Relaxed structures from a DFT study of Ni vacancy in NiSi (Pnma)

They can include metastable forms and reference structures, such as a clean host or a free molecule. Learned potentials proposed many of the starting structures, and made any amorphous part.

A periodic cell (Ni47Si48), relaxed in r2SCAN:
95
Lattice="0 0 -11.1402 0 10.0322 -5.5701 10.2218 0 5.5701" pbc="T T T"
Si 1.623 5.834 -13.459
Si 1.638 9.202 -13.474
Ni 0.029 4.111 -12.855
Ni 0.037 7.519 -12.885
Ni 2.588 7.517 -12.208
Si 4.201 5.855 -11.603
Si 4.178 9.191 -11.601
Si 0.892 0.836 -10.8
Si 0.908 4.182 -10.66
Si 0.911 7.511 -10.7
Si 6.025 7.533 -10.677
Ni 2.515 2.5 -10.097
Ni 2.518 5.856 -10.087
Ni 7.63 5.855 -10.091
Ni 2.5 9.196 -10.077
Ni 7.632 9.211 -10.1
Ni 5.076 2.509 -9.406
Ni 5.073 5.854 -9.411
Ni 5.06 9.196 -9.403
Ni 10.187 9.223 -9.423
Si 3.467 0.836 -8.819
Si 3.469 4.178 -8.828
Si 3.456 7.529 -8.804
Si 8.595 7.54 -8.848
Si 1.638 2.503 -7.904
Si 6.759 2.503 -7.895
Si 6.757 5.85 -7.896
Si 1.623 5.87 -7.889
Si 1.607 9.225 -7.853
Si 6.752 9.197 -7.896
Ni 0.043 0.836 -7.294
Ni 5.145 0.836 -7.298
Ni 0.037 4.186 -7.315
Ni 5.148 4.176 -7.305
Ni 5.155 7.52 -7.304
Ni 0.029 7.594 -7.285
Ni 2.585 0.836 -6.616
Ni 7.683 0.836 -6.629
Ni 2.588 4.188 -6.638
Ni 7.705 4.179 -6.622
Ni 2.594 7.518 -6.613
Ni 7.715 7.522 -6.638
Si 9.314 2.396 -6.082
Si 4.178 2.513 -6.031
Si 4.201 5.849 -6.033
Si 9.312 5.832 -6.049
Si 4.212 9.189 -6.029
Si 9.311 9.191 -6.04
Si 0.901 0.836 -5.079
Si 6.003 0.836 -5.099
Si 0.911 4.194 -5.13
Si 6.025 4.172 -5.107
Si 0.908 7.523 -5.09
Si 6.045 7.532 -5.106
Ni 2.5 2.509 -4.507
Ni 7.632 2.494 -4.53
Ni 2.518 5.849 -4.517
Ni 7.63 5.85 -4.521
Ni 2.515 9.205 -4.527
Ni 7.647 9.229 -4.504
Ni 10.187 2.482 -3.853
Ni 10.185 9.166 -3.853
Ni 5.06 2.509 -3.833
Ni 5.073 5.851 -3.841
Ni 10.176 5.873 -3.836
Ni 5.076 9.196 -3.836
Si 8.595 4.165 -3.278
Si 3.469 7.527 -3.258
Si 3.452 0.836 -3.24
Si 8.579 0.836 -3.235
Si 3.456 4.175 -3.234
Si 8.574 7.536 -3.248
Si 1.607 2.48 -2.283
Si 6.752 2.508 -2.326
Si 6.757 5.855 -2.326
Si 6.759 9.201 -2.325
Ni 5.15 0.836 -1.727
Ni 5.155 4.184 -1.734
Ni 5.148 7.528 -1.735
Ni 2.623 0.836 -1.064
Ni 7.715 4.182 -1.068
Ni 7.705 7.526 -1.052
Ni 7.71 0.836 -1.05
Ni 2.594 4.186 -1.043
Si 4.212 2.515 -0.459
Si 9.311 2.514 -0.47
Si 9.312 5.873 -0.479
Si 9.314 9.309 -0.511
Si 6.038 0.836 0.474
Si 6.045 4.173 0.464
Ni 7.647 2.476 1.066
Ni 10.185 2.538 1.717
Ni 10.176 5.832 1.734
Si 8.575 4.169 2.322
Si 8.718 0.836 2.422

A periodic cell (Ni47Si48), relaxed in r2SCAN:
95
Lattice="0 0 -11.1402 0 10.0322 -5.5701 10.2218 0 5.5701" pbc="T T T"
Si 1.624 5.877 -13.51
Si 1.658 9.176 -13.431
Ni 0.031 4.167 -12.873
Ni 0.021 7.507 -12.87
Ni 2.61 7.479 -12.187
Si 4.244 5.845 -11.595
Si 4.175 9.203 -11.634
Ni 1.299 2.49 -11.443
Si 0.913 0.554 -10.698
Si 0.922 7.511 -10.705
Si 6.021 7.528 -10.667
Si 0.939 4.379 -10.537
Ni 7.621 5.838 -10.088
Ni 2.509 9.18 -10.108
Ni 7.608 9.197 -10.084
Ni 2.565 5.856 -10.046
Ni 5.073 2.508 -9.405
Ni 5.082 5.856 -9.4
Ni 5.057 9.201 -9.418
Ni 10.158 9.123 -9.332
Si 3.459 0.916 -8.853
Si 3.464 4.099 -8.864
Si 3.473 7.537 -8.795
Si 8.557 7.51 -8.828
Si 1.66 2.5 -8.013
Si 6.77 2.503 -7.894
Si 6.752 5.841 -7.888
Si 1.64 5.891 -7.86
Si 1.6 9.174 -7.914
Si 6.725 9.22 -7.883
Ni 0.049 0.828 -7.305
Ni 5.15 0.847 -7.308
Ni 0.042 4.194 -7.337
Ni 5.149 4.166 -7.314
Ni 5.168 7.525 -7.298
Ni 0.013 7.575 -7.283
Ni 2.594 4.168 -6.652
Ni 7.715 0.845 -6.614
Ni 2.586 0.856 -6.622
Ni 7.708 4.18 -6.61
Ni 7.704 7.524 -6.631
Ni 2.609 7.552 -6.6
Si 9.273 2.443 -6.078
Si 4.197 5.842 -6.065
Si 4.199 2.511 -6.029
Si 9.3 5.839 -6.021
Si 4.247 9.201 -6.021
Si 9.296 9.198 -6.049
Si 0.913 4.204 -5.166
Si 0.897 0.837 -5.103
Si 6.009 0.836 -5.106
Si 6.021 4.171 -5.108
Si 0.917 7.513 -5.096
Si 6.043 7.539 -5.098
Ni 2.51 2.511 -4.538
Ni 7.627 2.495 -4.517
Ni 2.529 5.866 -4.542
Ni 7.607 5.858 -4.509
Ni 2.564 9.19 -4.476
Ni 7.64 9.256 -4.498
Ni 5.073 5.85 -3.855
Ni 10.178 9.159 -3.872
Ni 5.064 2.504 -3.837
Ni 10.136 2.487 -3.826
Ni 10.142 5.952 -3.781
Ni 5.089 9.196 -3.823
Si 3.455 0.816 -3.259
Si 3.475 4.196 -3.257
Si 8.582 4.174 -3.271
Si 8.578 0.825 -3.233
Si 3.492 7.515 -3.236
Si 8.537 7.562 -3.237
Si 1.669 2.519 -2.428
Si 6.746 2.504 -2.321
Si 6.731 5.831 -2.312
Si 6.765 9.221 -2.315
Ni 5.131 0.902 -1.704
Ni 5.135 4.111 -1.705
Ni 5.17 7.528 -1.725
Ni 2.646 0.691 -1.111
Ni 7.697 4.171 -1.059
Ni 2.632 4.328 -1.086
Ni 7.697 0.844 -1.043
Ni 7.697 7.526 -1.046
Si 9.309 2.515 -0.494
Si 9.293 5.856 -0.486
Si 9.294 9.268 -0.483
Si 3.96 2.506 -0.329
Si 6.013 0.854 0.473
Si 6.024 4.155 0.47
Ni 7.64 2.472 1.067
Ni 10.177 2.561 1.679
Ni 10.173 5.835 1.713
Si 8.582 4.167 2.329
Si 8.756 0.852 2.435
